Relaxed surfaces of Pd7Au5 (C2/m)

Miller indices refer to the conventional cell with roughly a = 8.9 Å, b = 4.0 Å, c = 11.3 Å, beta = 108.4°. A slab's termination, or an adsorbate's site, needn't be the most stable one. Unless it was free, the lattice is the bulk crystal's, which may come from another functional.

A (11-4) slab (20 Au and 28 Pd atoms), relaxed in r2SCAN:
48
Lattice="4.9065 0 0 -0.0498 16.9288 0 0 0 21.2367" pbc="T T F"
Au 2.405 4.196 7.107
Au 4.867 5.631 7.116
Au 4.836 11.255 7.088
Au 2.371 12.675 7.107
Au 4.822 16.884 7.114
Pd 2.422 1.373 7.173
Pd 4.869 2.794 7.178
Pd 2.41 7.034 7.191
Pd 4.855 8.432 7.198
Pd 2.399 9.838 7.175
Pd 4.83 14.081 7.184
Pd 2.371 15.494 7.19
Au 0.797 1.388 9.463
Au 3.246 2.815 9.482
Pd 0.784 4.228 9.473
Pd 3.237 5.62 9.456
Pd 0.769 7.012 9.462
Au 3.204 8.437 9.466
Au 0.757 9.868 9.465
Pd 3.221 11.281 9.459
Pd 0.75 12.696 9.472
Au 3.203 14.086 9.472
Pd 0.759 15.488 9.464
Pd 3.208 16.903 9.459
Au 1.64 0.001 11.771
Pd 4.075 1.426 11.775
Pd 1.607 2.819 11.781
Pd 4.06 4.21 11.763
Au 1.598 5.624 11.755
Au 4.047 7.05 11.773
Pd 1.586 8.464 11.778
Pd 4.035 9.879 11.773
Au 1.591 11.281 11.765
Pd 4.044 12.672 11.765
Pd 1.573 14.086 11.778
Au 4.037 15.499 11.772
Pd 4.896 0.006 14.039
Pd 2.434 1.404 14.046
Pd 2.423 9.873 14.047
Au 4.884 2.807 14.121
Au 2.439 4.243 14.129
Pd 4.881 5.645 14.059
Pd 2.422 7.065 14.063
Au 4.879 8.483 14.123
Pd 4.871 11.286 14.053
Au 2.423 12.692 14.13
Au -0.041 14.112 14.149
Pd 2.396 15.529 14.062

A (11-4) slab with H added as an adsorbate (40 Au, 1 H and 56 Pd atoms), relaxed in r2SCAN with the first 48 atoms held:
97
Lattice="9.813 0 0 -0.0498 16.9288 0 0 0 21.2367" pbc="T T F"
Au 4.836 11.255 5.838
Au 9.742 11.255 5.838
Pd 2.422 1.373 5.923
Pd 7.329 1.373 5.923
Pd 4.869 2.794 5.928
Pd 9.776 2.794 5.928
Au 2.405 4.196 5.857
Au 7.311 4.196 5.857
Au 4.867 5.631 5.866
Au 9.774 5.631 5.866
Pd 2.41 7.034 5.941
Pd 7.317 7.034 5.941
Pd 4.855 8.432 5.948
Pd 9.761 8.432 5.948
Pd 2.399 9.838 5.925
Pd 7.305 9.838 5.925
Au 2.371 12.675 5.857
Au 7.278 12.675 5.857
Pd 4.83 14.081 5.934
Pd 9.736 14.081 5.934
Pd 2.371 15.494 5.94
Pd 7.278 15.494 5.94
Au 4.822 16.884 5.864
Au 9.729 16.884 5.864
Au 0.797 1.388 8.213
Au 5.703 1.388 8.213
Au 3.246 2.815 8.232
Au 8.152 2.815 8.232
Pd 0.784 4.228 8.223
Pd 5.691 4.228 8.223
Pd 3.237 5.62 8.206
Pd 8.144 5.62 8.206
Pd 0.769 7.012 8.212
Pd 5.676 7.012 8.212
Au 3.204 8.437 8.216
Au 8.111 8.437 8.216
Au 0.757 9.868 8.215
Au 5.664 9.868 8.215
Pd 3.221 11.281 8.209
Pd 8.128 11.281 8.209
Pd 0.75 12.696 8.222
Pd 5.657 12.696 8.222
Au 3.203 14.086 8.222
Au 8.11 14.086 8.222
Pd 0.759 15.488 8.214
Pd 5.666 15.488 8.214
Pd 3.208 16.903 8.209
Pd 8.115 16.903 8.209
Au 1.644 0.001 10.537
Au 6.547 0.001 10.526
Pd 4.076 1.426 10.537
Pd 8.983 1.425 10.527
Pd 1.611 2.819 10.54
Pd 6.517 2.819 10.533
Pd 4.066 4.211 10.518
Pd 8.974 4.209 10.516
Au 1.603 5.624 10.505
Au 6.509 5.624 10.505
Au 8.956 7.05 10.524
Au 4.05 7.051 10.524
Pd 1.588 8.464 10.531
Pd 6.495 8.464 10.531
Pd 4.037 9.879 10.525
Pd 8.944 9.879 10.524
Au 1.595 11.28 10.515
Au 6.502 11.28 10.515
Pd 4.048 12.672 10.519
Pd 8.956 12.672 10.517
Pd 1.577 14.085 10.537
Pd 6.483 14.086 10.53
Au 4.04 15.498 10.532
Au 8.948 15.499 10.522
Pd 4.931 0.01 12.817
Pd 9.79 0.006 12.798
Pd 2.426 1.432 12.84
Pd 7.356 1.411 12.796
Pd 4.886 5.655 12.813
Pd 9.792 5.651 12.813
Pd 2.426 7.071 12.817
Pd 7.333 7.067 12.817
Pd 2.428 9.87 12.801
Pd 7.335 9.873 12.801
Pd -0.03 11.281 12.806
Pd 4.876 11.279 12.806
Pd 7.314 15.523 12.811
Au 4.899 2.824 12.876
Au 9.795 2.813 12.873
Au 2.444 4.258 12.884
Au 7.352 4.252 12.882
Au -0.024 8.484 12.877
Au 4.884 8.484 12.878
Au 2.428 12.678 12.886
Au 7.335 12.682 12.883
Au -0.038 14.105 12.9
Au 4.88 14.098 12.904
Pd 2.389 15.502 12.851
H 3.285 0.02 13.501

A (11-4) slab with H added as an adsorbate (40 Au, 1 H and 56 Pd atoms), relaxed in r2SCAN with the first 48 atoms held:
97
Lattice="9.813 0 0 -0.0498 16.9288 0 0 0 21.2367" pbc="T T F"
Au 4.836 11.255 5.838
Au 9.742 11.255 5.838
Pd 2.422 1.373 5.923
Pd 7.329 1.373 5.923
Pd 4.869 2.794 5.928
Pd 9.776 2.794 5.928
Au 2.405 4.196 5.857
Au 7.311 4.196 5.857
Au 4.867 5.631 5.866
Au 9.774 5.631 5.866
Pd 2.41 7.034 5.941
Pd 7.317 7.034 5.941
Pd 4.855 8.432 5.948
Pd 9.761 8.432 5.948
Pd 2.399 9.838 5.925
Pd 7.305 9.838 5.925
Au 2.371 12.675 5.857
Au 7.278 12.675 5.857
Pd 4.83 14.081 5.934
Pd 9.736 14.081 5.934
Pd 2.371 15.494 5.94
Pd 7.278 15.494 5.94
Au 4.822 16.884 5.864
Au 9.729 16.884 5.864
Au 0.797 1.388 8.213
Au 5.703 1.388 8.213
Au 3.246 2.815 8.232
Au 8.152 2.815 8.232
Pd 0.784 4.228 8.223
Pd 5.691 4.228 8.223
Pd 3.237 5.62 8.206
Pd 8.144 5.62 8.206
Pd 0.769 7.012 8.212
Pd 5.676 7.012 8.212
Au 3.204 8.437 8.216
Au 8.111 8.437 8.216
Au 0.757 9.868 8.215
Au 5.664 9.868 8.215
Pd 3.221 11.281 8.209
Pd 8.128 11.281 8.209
Pd 0.75 12.696 8.222
Pd 5.657 12.696 8.222
Au 3.203 14.086 8.222
Au 8.11 14.086 8.222
Pd 0.759 15.488 8.214
Pd 5.666 15.488 8.214
Pd 3.208 16.903 8.209
Pd 8.115 16.903 8.209
Au 1.644 0.002 10.539
Au 6.548 0 10.519
Pd 4.076 1.428 10.532
Pd 8.981 1.424 10.527
Pd 1.612 2.817 10.54
Pd 6.517 2.819 10.534
Pd 4.067 4.21 10.517
Pd 8.973 4.208 10.516
Au 1.603 5.623 10.505
Au 6.509 5.624 10.505
Au 4.05 7.05 10.524
Au 8.957 7.049 10.524
Pd 1.588 8.463 10.532
Pd 6.495 8.464 10.532
Pd 4.038 9.879 10.524
Pd 8.944 9.879 10.524
Au 1.595 11.281 10.515
Au 6.501 11.279 10.515
Pd 4.048 12.671 10.519
Pd 8.955 12.673 10.518
Pd 1.578 14.088 10.539
Pd 6.482 14.086 10.53
Au 4.038 15.498 10.528
Au 8.947 15.501 10.525
Pd 4.917 0.008 12.788
Pd 9.785 0.001 12.834
Pd 7.347 1.407 12.795
Pd 4.888 5.649 12.813
Pd -0.017 5.65 12.813
Pd 2.426 7.068 12.816
Pd 7.333 7.065 12.817
Pd 2.428 9.868 12.8
Pd 7.334 9.871 12.801
Pd -0.028 11.276 12.806
Pd 4.878 11.28 12.806
Pd 7.305 15.522 12.809
Pd 2.465 1.426 12.858
Au 4.894 2.815 12.874
Au 9.791 2.815 12.869
Au 2.446 4.253 12.883
Au 7.353 4.251 12.883
Au 4.882 8.482 12.877
Au 9.787 8.481 12.877
Au 2.429 12.677 12.885
Au 7.333 12.681 12.884
Au 4.872 14.103 12.901
Au 9.77 14.096 12.9
Pd 2.422 15.503 12.871
H 1.615 0.006 13.518

A (11-4) slab with O2H added as an adsorbate (40 Au, 1 H, 2 O and 56 Pd atoms), relaxed in r2SCAN with the first 48 atoms held:
99
Lattice="9.813 0 0 -0.0498 16.9288 0 0 0 21.2367" pbc="T T F"
Au 4.836 11.255 5.838
Au 9.742 11.255 5.838
Pd 2.422 1.373 5.923
Pd 7.329 1.373 5.923
Pd 4.869 2.794 5.928
Pd 9.776 2.794 5.928
Au 2.405 4.196 5.857
Au 7.311 4.196 5.857
Au 4.867 5.631 5.866
Au 9.774 5.631 5.866
Pd 2.41 7.034 5.941
Pd 7.317 7.034 5.941
Pd 4.855 8.432 5.948
Pd 9.761 8.432 5.948
Pd 2.399 9.838 5.925
Pd 7.305 9.838 5.925
Au 2.371 12.675 5.857
Au 7.278 12.675 5.857
Pd 4.83 14.081 5.934
Pd 9.736 14.081 5.934
Pd 2.371 15.494 5.94
Pd 7.278 15.494 5.94
Au 4.822 16.884 5.864
Au 9.729 16.884 5.864
Au 0.797 1.388 8.213
Au 5.703 1.388 8.213
Au 3.246 2.815 8.232
Au 8.152 2.815 8.232
Pd 0.784 4.228 8.223
Pd 5.691 4.228 8.223
Pd 3.237 5.62 8.206
Pd 8.144 5.62 8.206
Pd 0.769 7.012 8.212
Pd 5.676 7.012 8.212
Au 3.204 8.437 8.216
Au 8.111 8.437 8.216
Au 0.757 9.868 8.215
Au 5.664 9.868 8.215
Pd 3.221 11.281 8.209
Pd 8.128 11.281 8.209
Pd 0.75 12.696 8.222
Pd 5.657 12.696 8.222
Au 3.203 14.086 8.222
Au 8.11 14.086 8.222
Pd 0.759 15.488 8.214
Pd 5.666 15.488 8.214
Pd 3.208 16.903 8.209
Pd 8.115 16.903 8.209
Au 6.546 0.003 10.531
Pd 4.082 1.417 10.514
Pd 8.993 1.429 10.523
Pd 6.522 2.823 10.526
Pd 4.057 4.214 10.513
Pd 8.974 4.212 10.514
Au 1.598 5.619 10.505
Au 6.503 5.624 10.503
Au 8.952 7.05 10.522
Au 4.045 7.051 10.522
Pd 1.583 8.462 10.528
Pd 6.489 8.463 10.529
Pd 4.033 9.877 10.521
Pd 8.938 9.876 10.522
Au 1.59 11.278 10.515
Au 6.495 11.279 10.512
Pd 4.041 12.67 10.514
Pd 8.957 12.668 10.515
Pd 6.486 14.085 10.524
Au 4.041 15.502 10.529
Au 8.953 15.491 10.515
Au 1.594 16.923 10.513
Pd 1.634 2.799 10.584
Pd 1.597 14.094 10.568
Pd 4.975 0.012 12.792
Pd 9.758 0.015 12.771
Pd 2.383 1.425 12.818
Pd 7.364 1.432 12.795
Au 4.886 2.827 12.836
Pd 4.879 5.659 12.811
Pd 9.786 5.661 12.812
Pd 2.419 7.07 12.813
Pd 7.325 7.071 12.813
Pd 2.421 9.863 12.799
Pd 7.326 9.867 12.797
Pd 4.869 11.268 12.802
Pd 9.775 11.267 12.806
Pd 2.333 15.482 12.833
Pd 7.326 15.512 12.807
Au 9.768 2.841 12.88
Au 2.437 4.269 12.893
Au 7.339 4.265 12.883
Au 4.874 8.48 12.875
Au 9.781 8.482 12.874
Au 2.42 12.66 12.888
Au 7.322 12.668 12.881
Au 4.872 14.088 12.872
Au 9.743 14.078 12.903
O 2.608 0.048 14.394
O 3.958 16.905 14.861
H 4.098 0.836 15.303

A (11-4) slab with O2H added as an adsorbate (40 Au, 1 H, 2 O and 56 Pd atoms), relaxed in r2SCAN with the first 48 atoms held:
99
Lattice="9.813 0 0 -0.0498 16.9288 0 0 0 21.2367" pbc="T T F"
Au 4.836 11.255 5.838
Au 9.742 11.255 5.838
Pd 2.422 1.373 5.923
Pd 7.329 1.373 5.923
Pd 4.869 2.794 5.928
Pd 9.776 2.794 5.928
Au 2.405 4.196 5.857
Au 7.311 4.196 5.857
Au 4.867 5.631 5.866
Au 9.774 5.631 5.866
Pd 2.41 7.034 5.941
Pd 7.317 7.034 5.941
Pd 4.855 8.432 5.948
Pd 9.761 8.432 5.948
Pd 2.399 9.838 5.925
Pd 7.305 9.838 5.925
Au 2.371 12.675 5.857
Au 7.278 12.675 5.857
Pd 4.83 14.081 5.934
Pd 9.736 14.081 5.934
Pd 2.371 15.494 5.94
Pd 7.278 15.494 5.94
Au 4.822 16.884 5.864
Au 9.729 16.884 5.864
Au 0.797 1.388 8.213
Au 5.703 1.388 8.213
Au 3.246 2.815 8.232
Au 8.152 2.815 8.232
Pd 0.784 4.228 8.223
Pd 5.691 4.228 8.223
Pd 3.237 5.62 8.206
Pd 8.144 5.62 8.206
Pd 0.769 7.012 8.212
Pd 5.676 7.012 8.212
Au 3.204 8.437 8.216
Au 8.111 8.437 8.216
Au 0.757 9.868 8.215
Au 5.664 9.868 8.215
Pd 3.221 11.281 8.209
Pd 8.128 11.281 8.209
Pd 0.75 12.696 8.222
Pd 5.657 12.696 8.222
Au 3.203 14.086 8.222
Au 8.11 14.086 8.222
Pd 0.759 15.488 8.214
Pd 5.666 15.488 8.214
Pd 3.208 16.903 8.209
Pd 8.115 16.903 8.209
Au 6.551 0.002 10.512
Pd 4.076 1.421 10.525
Pd 8.986 1.416 10.542
Pd 6.507 2.826 10.529
Pd 4.053 4.216 10.517
Pd 8.962 4.21 10.509
Au 1.591 5.619 10.504
Au 6.498 5.629 10.503
Au 4.039 7.053 10.521
Au 8.947 7.052 10.521
Pd 1.579 8.464 10.528
Pd 6.486 8.466 10.529
Pd 4.031 9.879 10.521
Pd 8.937 9.879 10.521
Au 1.588 11.281 10.514
Au 6.496 11.28 10.512
Pd 4.044 12.668 10.516
Pd 8.953 12.674 10.511
Pd 6.483 14.085 10.526
Au 4.041 15.496 10.523
Au 8.952 15.5 10.529
Au 1.59 16.922 10.51
Pd 1.629 2.801 10.576
Pd 1.602 14.093 10.557
Pd 4.917 0.011 12.773
Pd 9.736 0.054 12.807
Pd 2.365 1.419 12.822
Pd 7.302 1.437 12.788
Pd 4.864 5.66 12.809
Pd 9.769 5.67 12.81
Pd 2.408 7.073 12.812
Pd 7.315 7.077 12.812
Pd 2.415 9.87 12.799
Pd 7.32 9.873 12.797
Pd 4.865 11.275 12.801
Pd 9.77 11.276 12.803
Pd 2.371 15.497 12.83
Pd 7.283 15.526 12.803
Au 4.854 2.819 12.862
Au 9.741 2.866 12.871
Au 2.42 4.271 12.89
Au 7.313 4.27 12.884
Au 4.866 8.485 12.874
Au 9.774 8.489 12.874
Au 2.418 12.669 12.885
Au 7.316 12.679 12.882
Au 4.863 14.1 12.891
Au 9.743 14.086 12.882
O 2.321 0.066 14.445
O 0.871 16.892 14.879
H 0.804 0.821 15.32

A (310) slab (20 Au and 28 Pd atoms), relaxed in r2SCAN:
48
Lattice="7.4676 0 0 2.1711 11.1205 0 0 0 21.2337" pbc="T T F"
Au 2.155 2.462 7.099
Au 4.83 3.399 7.103
Au 5.388 6.187 7.115
Au 5.92 8.963 7.111
Au 8.601 9.912 7.102
Pd 4.301 0.631 7.186
Pd 6.975 1.549 7.184
Pd 7.505 4.336 7.178
Pd 2.694 5.278 7.177
Pd 8.073 7.103 7.184
Pd 3.252 8.033 7.194
Pd 3.789 10.827 7.185
Pd 4.319 4.962 9.447
Pd 7.536 8.655 9.446
Pd 5.91 0.327 9.463
Pd 1.113 1.251 9.472
Pd 3.771 2.163 9.465
Au 6.432 3.079 9.459
Au 1.643 4.023 9.465
Pd 6.98 5.893 9.453
Au 2.187 6.8 9.49
Pd 4.864 7.716 9.466
Au 2.733 9.585 9.478
Au 5.411 10.523 9.469
Au 6.473 7.428 11.744
Au 0.057 0.028 11.775
Pd 2.717 0.944 11.769
Pd 5.375 1.856 11.762
Pd 0.579 2.78 11.771
Au 3.249 3.705 11.764
Au 5.927 4.643 11.756
Pd 1.124 5.573 11.788
Pd 3.796 6.512 11.768
Pd 1.68 8.334 11.781
Pd 4.34 9.265 11.786
Au 7.016 10.204 11.768
Pd 6.981 1.558 14.05
Pd 2.188 2.476 14.048
Pd 4.871 3.4 14.048
Pd 5.407 6.195 14.039
Pd 8.054 7.124 14.049
Au 4.334 0.645 14.134
Au 7.526 4.316 14.132
Au 2.74 5.264 14.123
Au 3.272 8.041 14.119
Pd 5.965 8.95 14.056
Pd 8.622 9.891 14.055
Au 3.83 10.829 14.131

A (310) slab with H added as an adsorbate (20 Au, 1 H and 28 Pd atoms), relaxed in r2SCAN with the first 24 atoms held:
49
Lattice="7.4676 0 0 2.1711 11.1205 0 0 0 21.2337" pbc="T T F"
Au 2.155 2.462 5.849
Pd 4.301 0.631 5.936
Pd 6.975 1.549 5.934
Au 4.83 3.399 5.853
Pd 7.505 4.336 5.928
Pd 2.694 5.278 5.927
Au 5.388 6.187 5.865
Pd 8.073 7.103 5.934
Pd 3.252 8.033 5.944
Au 5.92 8.963 5.861
Au 8.601 9.912 5.852
Pd 3.789 10.827 5.935
Pd 5.91 0.327 8.213
Pd 1.113 1.251 8.222
Pd 3.771 2.163 8.215
Au 6.432 3.079 8.209
Au 1.643 4.023 8.215
Pd 4.319 4.962 8.197
Pd 6.98 5.893 8.203
Au 2.187 6.8 8.24
Pd 4.864 7.716 8.216
Pd 7.536 8.655 8.196
Au 2.733 9.585 8.228
Au 5.411 10.523 8.219
Au 0.061 0.034 10.527
Pd 2.724 0.95 10.52
Pd 5.38 1.859 10.51
Pd 0.584 2.786 10.522
Au 3.254 3.709 10.512
Au 5.934 4.647 10.503
Pd 1.132 5.579 10.541
Pd 3.803 6.513 10.517
Au 6.479 7.435 10.508
Pd 1.687 8.341 10.54
Pd 4.343 9.272 10.539
Au 7.021 10.208 10.524
Pd 6.995 1.574 12.8
Pd 2.197 2.486 12.801
Pd 4.884 3.402 12.794
Pd 5.408 6.182 12.794
Pd 8.078 7.097 12.83
Pd 5.947 8.973 12.837
Pd 8.653 9.919 12.831
Au 4.347 0.669 12.889
Au 7.537 4.324 12.882
Au 2.756 5.262 12.875
Au 3.294 8.043 12.868
Au 3.842 10.85 12.879
H 7.576 8.664 13.519

A (310) slab with H added as an adsorbate (20 Au, 1 H and 28 Pd atoms), relaxed in r2SCAN with the first 24 atoms held:
49
Lattice="7.4676 0 0 2.1711 11.1205 0 0 0 21.2337" pbc="T T F"
Au 2.155 2.462 5.849
Pd 4.301 0.631 5.936
Pd 6.975 1.549 5.934
Au 4.83 3.399 5.853
Pd 7.505 4.336 5.928
Pd 2.694 5.278 5.927
Au 5.388 6.187 5.865
Pd 8.073 7.103 5.934
Pd 3.252 8.033 5.944
Au 5.92 8.963 5.861
Au 8.601 9.912 5.852
Pd 3.789 10.827 5.935
Pd 5.91 0.327 8.213
Pd 1.113 1.251 8.222
Pd 3.771 2.163 8.215
Au 6.432 3.079 8.209
Au 1.643 4.023 8.215
Pd 4.319 4.962 8.197
Pd 6.98 5.893 8.203
Au 2.187 6.8 8.24
Pd 4.864 7.716 8.216
Pd 7.536 8.655 8.196
Au 2.733 9.585 8.228
Au 5.411 10.523 8.219
Au 0.062 0.034 10.522
Pd 2.724 0.949 10.519
Pd 5.38 1.858 10.511
Pd 0.585 2.785 10.521
Au 3.254 3.708 10.511
Au 5.932 4.648 10.506
Pd 1.13 5.577 10.54
Pd 3.8 6.511 10.519
Au 6.478 7.432 10.513
Pd 1.688 8.339 10.535
Pd 4.346 9.272 10.54
Au 7.019 10.205 10.519
Pd 6.99 1.569 12.801
Pd 2.202 2.481 12.799
Pd 4.881 3.403 12.793
Pd 5.405 6.18 12.834
Pd 8.638 9.909 12.799
Au 4.344 0.653 12.886
Au 7.537 4.311 12.88
Au 2.751 5.261 12.872
Pd 8.097 7.119 12.851
Au 3.28 8.049 12.862
Pd 5.968 8.994 12.862
Au 3.834 10.845 12.882
H 6.485 7.429 13.535

A (310) slab with O2H added as an adsorbate (20 Au, 1 H, 2 O and 28 Pd atoms), relaxed in r2SCAN with the first 24 atoms held:
51
Lattice="7.4676 0 0 2.1711 11.1205 0 0 0 21.2337" pbc="T T F"
Au 2.155 2.462 5.849
Pd 4.301 0.631 5.936
Pd 6.975 1.549 5.934
Au 4.83 3.399 5.853
Pd 7.505 4.336 5.928
Pd 2.694 5.278 5.927
Au 5.388 6.187 5.865
Pd 8.073 7.103 5.934
Pd 3.252 8.033 5.944
Au 5.92 8.963 5.861
Au 8.601 9.912 5.852
Pd 3.789 10.827 5.935
Pd 5.91 0.327 8.213
Pd 1.113 1.251 8.222
Pd 3.771 2.163 8.215
Au 6.432 3.079 8.209
Au 1.643 4.023 8.215
Pd 4.319 4.962 8.197
Pd 6.98 5.893 8.203
Au 2.187 6.8 8.24
Pd 4.864 7.716 8.216
Pd 7.536 8.655 8.196
Au 2.733 9.585 8.228
Au 5.411 10.523 8.219
Au 0.056 0.03 10.533
Pd 2.713 0.949 10.515
Pd 5.379 1.858 10.502
Pd 0.588 2.795 10.517
Au 3.251 3.711 10.511
Au 5.938 4.642 10.497
Pd 3.795 6.514 10.51
Au 6.472 7.429 10.485
Pd 1.677 8.352 10.525
Au 7.017 10.208 10.516
Pd 1.13 5.61 10.578
Pd 4.364 9.279 10.579
Pd 6.993 1.599 12.794
Pd 2.192 2.488 12.804
Pd 4.869 3.402 12.793
Pd 5.36 6.155 12.765
Pd 8.032 7.045 12.825
Au 3.232 8.031 12.84
Pd 5.897 8.927 12.816
Pd 8.668 9.987 12.806
Au 4.329 0.675 12.862
Au 7.519 4.298 12.891
Au 2.735 5.243 12.884
Au 3.844 10.866 12.896
O 7.073 8.189 14.385
O 8.041 9.213 14.846
H 7.444 9.838 15.29

A (310) slab with O2H added as an adsorbate (20 Au, 1 H, 2 O and 28 Pd atoms), relaxed in r2SCAN with the first 24 atoms held:
51
Lattice="7.4676 0 0 2.1711 11.1205 0 0 0 21.2337" pbc="T T F"
Au 2.155 2.462 5.849
Pd 4.301 0.631 5.936
Pd 6.975 1.549 5.934
Au 4.83 3.399 5.853
Pd 7.505 4.336 5.928
Pd 2.694 5.278 5.927
Au 5.388 6.187 5.865
Pd 8.073 7.103 5.934
Pd 3.252 8.033 5.944
Au 5.92 8.963 5.861
Au 8.601 9.912 5.852
Pd 3.789 10.827 5.935
Pd 5.91 0.327 8.213
Pd 1.113 1.251 8.222
Pd 3.771 2.163 8.215
Au 6.432 3.079 8.209
Au 1.643 4.023 8.215
Pd 4.319 4.962 8.197
Pd 6.98 5.893 8.203
Au 2.187 6.8 8.24
Pd 4.864 7.716 8.216
Pd 7.536 8.655 8.196
Au 2.733 9.585 8.228
Au 5.411 10.523 8.219
Au 0.052 0.034 10.532
Pd 2.714 0.946 10.515
Pd 5.379 1.86 10.501
Pd 0.589 2.792 10.518
Au 3.257 3.707 10.51
Au 5.941 4.646 10.503
Pd 3.797 6.512 10.514
Au 6.47 7.433 10.487
Pd 1.675 8.349 10.518
Au 7.019 10.206 10.517
Pd 1.134 5.596 10.579
Pd 4.348 9.278 10.57
Pd 6.988 1.596 12.793
Pd 2.198 2.492 12.804
Pd 4.883 3.401 12.795
Pd 5.403 6.186 12.768
Pd 8.083 7.03 12.796
Au 3.243 8.031 12.841
Pd 5.856 8.984 12.801
Pd 8.665 9.975 12.822
Au 4.329 0.676 12.862
Au 7.533 4.293 12.896
Au 2.773 5.235 12.883
Au 3.819 10.884 12.891
O 7.421 8.514 14.12
O 7.191 8.211 15.533
H 7.762 8.876 15.945

A (310) slab with O2H added as an adsorbate (20 Au, 1 H, 2 O and 28 Pd atoms), relaxed in r2SCAN with the first 24 atoms held:
51
Lattice="7.4676 0 0 2.1711 11.1205 0 0 0 21.2337" pbc="T T F"
Au 2.155 2.462 5.849
Pd 4.301 0.631 5.936
Pd 6.975 1.549 5.934
Au 4.83 3.399 5.853
Pd 7.505 4.336 5.928
Pd 2.694 5.278 5.927
Au 5.388 6.187 5.865
Pd 8.073 7.103 5.934
Pd 3.252 8.033 5.944
Au 5.92 8.963 5.861
Au 8.601 9.912 5.852
Pd 3.789 10.827 5.935
Pd 5.91 0.327 8.213
Pd 1.113 1.251 8.222
Pd 3.771 2.163 8.215
Au 6.432 3.079 8.209
Au 1.643 4.023 8.215
Pd 4.319 4.962 8.197
Pd 6.98 5.893 8.203
Au 2.187 6.8 8.24
Pd 4.864 7.716 8.216
Pd 7.536 8.655 8.196
Au 2.733 9.585 8.228
Au 5.411 10.523 8.219
Au 0.047 0.034 10.515
Pd 2.709 0.956 10.519
Pd 5.373 1.867 10.506
Pd 0.582 2.784 10.504
Au 3.252 3.715 10.513
Au 5.93 4.657 10.504
Pd 1.138 5.585 10.534
Au 6.474 7.439 10.484
Pd 4.339 9.281 10.545
Au 7.006 10.212 10.52
Pd 3.825 6.51 10.559
Pd 1.676 8.321 10.557
Pd 6.97 1.596 12.794
Pd 2.186 2.511 12.8
Pd 4.872 3.439 12.79
Au 7.541 4.309 12.837
Pd 5.389 6.267 12.826
Pd 8.051 7.187 12.822
Pd 5.887 9.049 12.819
Pd 8.613 9.96 12.803
Au 4.32 0.702 12.878
Au 2.734 5.289 12.878
Au 3.227 8.09 12.873
Au 3.794 10.894 12.889
O 6.665 6.812 14.462
O 6.276 8.161 14.895
H 5.412 7.986 15.303
